Relaxed crystal structures

Ti2Sn3O10 (Cmm2), relaxed in HSE06:
{"group": "Cmm2", "cell": {"a": 6.618, "b": 6.629, "c": 15.495}, "sites": [["Ti", "2a", 0, 0, 0], ["Ti", "2a", 0, 0, 0.1942], ["Ti", "2a", 0, 0, 0.5924], ["Ti", "2b", 0, 0.5, 0.4989], ["Sn", "2a", 0, 0, 0.3975], ["Sn", "2a", 0, 0, 0.7962], ["Sn", "2b", 0, 0.5, 0.0977], ["Sn", "2b", 0, 0.5, 0.2973], ["Sn", "2b", 0, 0.5, 0.6919], ["Sn", "2b", 0, 0.5, 0.8984], ["O", "4d", 0.2971, 0, 0.1966], ["O", "4d", 0.2972, 0, 0.9987], ["O", "4d", 0.3011, 0, 0.5897], ["O", "4d", 0.306, 0, 0.7954], ["O", "4d", 0.3089, 0, 0.4013], ["O", "4e", 0, 0.1862, 0.0974], ["O", "4e", 0, 0.1909, 0.2927], ["O", "4e", 0, 0.1906, 0.6905], ["O", "4e", 0, 0.1906, 0.9019], ["O", "4e", 0, 0.1986, 0.5009]]}
